Relaxed crystal structures

Mg4MnO5 (C2/m), relaxed in r2SCAN+U:
{"group": "C2/m", "cell": {"a": 9.997, "b": 3.01, "c": 7.388, "beta": 119.58}, "sites": [["Mn", "2a", 0, 0, 0], ["Mg", "4i", 0.2003, 0, 0.7976], ["Mg", "4i", 0.401, 0, 0.5989], ["O", "2c", 0, 0, 0.5], ["O", "4i", 0.2033, 0, 0.3068], ["O", "4i", 0.6049, 0, 0.8936]]}

Mg4MnO5 (P-6m2), relaxed in r2SCAN+U:
{"group": "P-6m2", "cell": {"a": 2.976, "c": 12.549}, "sites": [["Mn", "1a", 0, 0, 0], ["O", "2h", "1/3", "2/3", 0.1105], ["Mg", "2i", "2/3", "1/3", 0.2052], ["O", "2g", 0, 0, 0.302], ["Mg", "2h", "1/3", "2/3", 0.3984], ["O", "1f", "2/3", "1/3", 0.5]]}
